Relaxed structures: Cmcm BaPdS2(110) on I-42d CuInS2(101)

2 cells of BaPdS2(110) on 2 of CuInS2(101), with [001] along [010]; the film is strained by −1.9% and −2.0% in the plane and +1.4% along its normal. The learned potential PET-MAD placed the film on the substrate, for up to three pairs of terminations. DFT then relaxed up to 6 Å on each side of the interface, with the rest of the substrate held and the rest of the film rigid, and the same atoms of each slab alone.

The interface (16 Ba, 20 Cu, 20 In, 16 Pd and 72 S atoms), relaxed in r2SCAN+rVV10:
144
Lattice="5.4971 0 0 0 12.3887 0 0 0 60.48" pbc="T T F"
S 1.465 2.058 6.94
S 4.213 8.253 6.94
Cu 5.491 0.662 7.577
Cu 2.743 6.857 7.577
Cu 0.31 3.42 8.228
Cu 3.058 9.614 8.228
S 1.242 5.568 8.407
S 3.99 11.762 8.407
In 2.645 1.441 8.988
In 5.393 7.635 8.988
S 4.224 3.237 9.772
S 1.476 9.432 9.772
In 2.75 5.154 10.356
In 0.001 11.348 10.356
S 1.394 0.859 11.095
S 4.143 7.053 11.095
Cu 0.013 2.629 11.578
Cu 2.761 8.823 11.578
S 1.215 4.486 12.19
S 3.963 10.68 12.19
Cu 2.748 0.145 12.806
Cu 0 6.339 12.806
S 4.123 1.927 13.279
S 1.374 8.122 13.279
In 2.748 3.852 14.037
In 0 10.046 14.037
S 4.282 5.705 14.653
S 1.534 11.899 14.653
In 0 1.364 15.269
In 2.748 7.559 15.269
S 1.374 3.289 16.028
S 4.123 9.483 16.028
Cu 0 5.071 16.5
Cu 2.748 11.266 16.5
S 3.963 0.73 17.116
S 1.215 6.925 17.116
Cu 2.748 2.584 17.732
Cu 0 8.778 17.732
S 4.123 4.367 18.205
S 1.374 10.561 18.205
In 0 0.097 18.964
In 2.748 6.291 18.964
S 1.534 1.95 19.579
S 4.282 8.144 19.579
In 0 3.803 20.195
In 2.748 9.998 20.195
S 1.374 5.728 20.954
S 4.123 11.922 20.954
Cu 2.748 1.316 21.427
Cu 0 7.51 21.427
S 3.963 3.17 22.043
S 1.215 9.364 22.043
Cu 2.748 5.023 22.658
Cu 0 11.217 22.658
S 1.374 0.611 23.131
S 4.123 6.806 23.131
In 0 2.536 23.89
In 2.748 8.73 23.89
S 1.534 4.389 24.506
S 4.282 10.584 24.506
In 2.748 0.048 25.122
In 0 6.243 25.122
S 4.102 1.984 25.879
S 1.418 8.135 25.892
Cu 0.043 9.914 26.305
Cu 2.653 3.718 26.441
S 3.919 5.591 26.91
S 1.197 11.808 26.94
Cu 5.486 1.297 27.57
Cu 2.713 7.402 27.686
S 4.169 9.204 28.001
S 1.396 2.965 28.209
In 2.94 11.29 28.616
In 5.364 4.829 28.77
S 4.316 0.74 29.469
S 1.387 6.721 29.458
In 0.276 8.855 29.848
In 2.653 2.397 30.456
S 3.653 4.627 30.538
S 1.992 10.411 30.65
S 0.461 2.912 32.137
Ba 0.124 12.155 32.313
Ba 0.137 5.979 32.437
S 5.303 9.06 32.431
S 2.971 1.185 32.997
S 2.745 7.196 33.463
Pd 4.433 2.735 34.054
Pd 1.675 2.759 34.087
Pd 1.312 8.918 34.252
Pd 4.046 8.906 34.328
S 0.231 4.392 35.074
S 5.474 10.71 35.088
S 3.085 2.626 36.001
S 2.644 8.848 36.218
Ba 2.771 11.967 36.238
Ba 2.875 5.782 36.273
Ba 0.061 3.151 37.986
Ba 0.061 9.345 37.986
S 0.06 0.079 38.107
S 0.06 6.274 38.107
S 2.808 4.469 39.233
S 2.808 10.664 39.233
Pd 1.435 0.05 40.03
Pd 4.182 0.047 40.029
Pd 1.435 6.244 40.03
Pd 4.182 6.242 40.029
S 0.058 1.817 40.826
S 0.058 8.012 40.826
S 2.809 0.015 41.953
S 2.809 6.21 41.953
Ba 2.809 3.14 42.074
Ba 2.809 9.334 42.074
Ba 0.061 0.519 43.788
Ba 0.061 6.714 43.788
S 0.06 3.642 43.908
S 0.06 9.836 43.908
S 2.808 1.838 45.034
S 2.808 8.032 45.034
Pd 1.435 3.612 45.832
Pd 4.182 3.61 45.83
Pd 1.435 9.807 45.832
Pd 4.182 9.805 45.83
S 0.058 5.38 46.628
S 0.058 11.575 46.628
S 2.809 3.578 47.754
S 2.809 9.772 47.754
Ba 2.809 0.508 47.875
Ba 2.809 6.702 47.875
Ba 0.063 4.031 49.563
Ba 0.063 10.226 49.563
S 0.06 0.967 49.703
S 0.06 7.161 49.703
S 2.809 5.355 50.788
S 2.809 11.55 50.788
Pd 1.43 0.882 51.663
Pd 4.188 0.883 51.662
Pd 1.43 7.076 51.663
Pd 4.188 7.077 51.662
S 0.059 2.655 52.489
S 0.059 8.849 52.489
Ba 2.809 3.801 53.381
Ba 2.809 9.995 53.381
S 2.808 0.734 53.566
S 2.808 6.929 53.566

The strained slab of Cmcm BaPdS2(110) alone (16 Ba, 16 Pd and 32 S atoms), relaxed in r2SCAN+rVV10:
64
Lattice="5.4971 0 0 0 12.3887 0 0 0 34.56" pbc="T T F"
S 0.063 2.836 6.654
S 0.056 9.03 6.654
Ba 0.055 5.965 6.853
Ba 0.064 12.16 6.852
S 2.811 0.931 7.703
S 2.804 7.125 7.703
Pd 1.442 2.697 8.541
Pd 4.18 2.696 8.541
Pd 1.435 8.89 8.542
Pd 4.173 8.891 8.541
S 0.062 4.407 9.43
S 0.056 10.602 9.43
S 2.812 2.62 10.491
S 2.805 8.814 10.491
Ba 2.806 5.751 10.628
Ba 2.806 11.945 10.628
Ba 0.059 3.084 12.337
Ba 0.059 9.279 12.337
S 0.059 0.013 12.457
S 0.059 6.207 12.457
S 2.806 4.403 13.584
S 2.806 10.597 13.584
Pd 1.433 6.178 14.381
Pd 4.18 6.175 14.379
Pd 1.433 12.372 14.381
Pd 4.18 12.37 14.379
S 0.056 1.751 15.177
S 0.056 7.946 15.177
S 2.807 6.143 16.303
S 2.807 12.338 16.303
Ba 2.807 3.073 16.424
Ba 2.807 9.268 16.424
Ba 0.059 0.453 18.138
Ba 0.059 6.647 18.138
S 0.059 3.576 18.258
S 0.059 9.77 18.258
S 2.806 1.771 19.385
S 2.806 7.966 19.385
Pd 1.433 3.546 20.182
Pd 4.18 3.544 20.18
Pd 1.433 9.741 20.182
Pd 4.18 9.738 20.18
S 0.056 5.314 20.978
S 0.056 11.508 20.978
S 2.807 3.512 22.104
S 2.807 9.706 22.104
Ba 2.807 0.442 22.225
Ba 2.807 6.636 22.225
Ba 0.061 3.965 23.914
Ba 0.061 10.159 23.914
S 0.059 0.9 24.054
S 0.059 7.095 24.054
S 2.807 5.289 25.139
S 2.807 11.483 25.139
Pd 1.428 0.816 26.013
Pd 4.187 0.817 26.012
Pd 1.428 7.01 26.013
Pd 4.187 7.011 26.012
S 0.058 2.588 26.839
S 0.058 8.783 26.839
Ba 2.807 3.735 27.731
Ba 2.807 9.929 27.731
S 2.806 0.668 27.916
S 2.806 6.862 27.916

The interface (16 Ba, 20 Cu, 20 In, 16 Pd and 72 S atoms), relaxed in r2SCAN+rVV10:
144
Lattice="5.4971 0 0 0 12.3887 0 0 0 60.48" pbc="T T F"
S 1.353 5.666 6.765
S 4.101 11.86 6.765
In 3.139 1.217 8.049
S 4.359 3.288 7.965
In 0.39 7.411 8.049
S 1.611 9.483 7.965
In 2.766 5.019 8.63
In 0.017 11.214 8.63
S 1.266 0.827 9.547
S 4.014 7.021 9.547
Cu 5.394 2.672 9.905
Cu 2.646 8.867 9.905
S 1.237 4.461 10.549
S 3.985 10.655 10.549
Cu 2.767 0.115 11.151
Cu 0.018 6.309 11.151
S 4.109 1.922 11.661
S 1.361 8.117 11.661
In 2.748 3.852 12.409
In 0 10.046 12.409
S 4.282 5.705 13.025
S 1.534 11.899 13.025
In 0 1.364 13.64
In 2.748 7.559 13.64
S 1.374 3.289 14.399
S 4.123 9.483 14.399
Cu 0 5.071 14.872
Cu 2.748 11.266 14.872
S 3.963 0.73 15.488
S 1.215 6.925 15.488
Cu 2.748 2.584 16.103
Cu 0 8.778 16.103
S 4.123 4.367 16.576
S 1.374 10.561 16.576
In 0 0.097 17.335
In 2.748 6.291 17.335
S 1.534 1.95 17.951
S 4.282 8.144 17.951
In 0 3.803 18.567
In 2.748 9.998 18.567
S 1.374 5.728 19.325
S 4.123 11.922 19.325
Cu 2.748 1.316 19.798
Cu 0 7.51 19.798
S 3.963 3.17 20.414
S 1.215 9.364 20.414
Cu 2.748 5.023 21.03
Cu 0 11.217 21.03
S 1.374 0.611 21.503
S 4.123 6.806 21.503
In 0 2.536 22.261
In 2.748 8.73 22.261
S 1.534 4.389 22.877
S 4.282 10.584 22.877
In 2.748 0.048 23.493
In 0 6.243 23.493
S 4.123 1.972 24.252
S 1.374 8.167 24.252
Cu 2.748 3.755 24.724
Cu 0 9.95 24.724
S 3.963 5.609 25.34
S 1.215 11.803 25.34
Cu 0.035 1.277 25.913
Cu 2.755 7.49 25.996
S 1.369 3.073 26.389
S 4.164 9.242 26.494
In 0.039 5.011 27.149
In 2.683 11.086 27.222
S 4.27 0.584 27.684
S 1.418 6.929 27.817
In 2.833 2.499 28.304
In 5.317 8.726 28.686
Cu 0.457 0.178 29.031
S 4.142 4.464 29.15
Cu 3.011 6.398 29.259
S 1.412 10.567 29.315
S 1.567 1.728 30.19
Cu 0.049 3.318 30.388
S 3.769 8.065 30.479
Cu 2.595 9.803 31.451
S 0.461 9.408 32.417
Ba 0.094 6.345 32.516
Ba 0.319 0.129 32.561
S 0.014 3.257 32.61
S 3.096 11.167 33.228
S 2.848 5.133 33.565
Pd 1.764 9.516 34.317
Pd 4.508 9.556 34.3
Pd 1.473 3.381 34.419
Pd 4.202 3.414 34.466
S 0.321 7.845 35.213
S 0.123 1.613 35.255
S 3.14 9.661 36.256
Ba 2.921 0.323 36.44
S 2.815 3.454 36.387
Ba 2.99 6.507 36.438
Ba 0.202 2.942 38.153
Ba 0.202 9.136 38.153
S 0.202 6.013 38.273
S 0.202 12.208 38.273
S 2.95 1.623 39.4
S 2.95 7.818 39.4
Pd 1.577 6.043 40.197
Pd 4.324 6.045 40.195
Pd 1.577 12.238 40.197
Pd 4.324 12.24 40.195
S 0.199 4.275 40.993
S 0.199 10.47 40.993
S 2.951 6.077 42.119
S 2.951 12.272 42.119
Ba 2.951 2.953 42.24
Ba 2.951 9.148 42.24
Ba 0.202 5.574 43.954
Ba 0.202 11.768 43.954
S 0.202 2.451 44.074
S 0.202 8.645 44.074
S 2.95 4.255 45.201
S 2.95 10.449 45.201
Pd 1.577 2.48 45.998
Pd 4.324 2.483 45.996
Pd 1.577 8.675 45.998
Pd 4.324 8.677 45.996
S 0.199 0.712 46.794
S 0.199 6.907 46.794
S 2.951 2.515 47.921
S 2.951 8.709 47.921
Ba 2.951 5.585 48.041
Ba 2.951 11.779 48.041
Ba 0.205 2.062 49.73
Ba 0.205 8.256 49.73
S 0.202 5.126 49.87
S 0.202 11.32 49.87
S 2.951 0.737 50.955
S 2.951 6.932 50.955
Pd 1.571 5.211 51.83
Pd 4.33 5.21 51.829
Pd 1.571 11.405 51.83
Pd 4.33 11.404 51.829
S 0.201 3.438 52.656
S 0.201 9.633 52.656
Ba 2.951 2.292 53.547
Ba 2.951 8.486 53.547
S 2.95 5.358 53.733
S 2.95 11.553 53.733
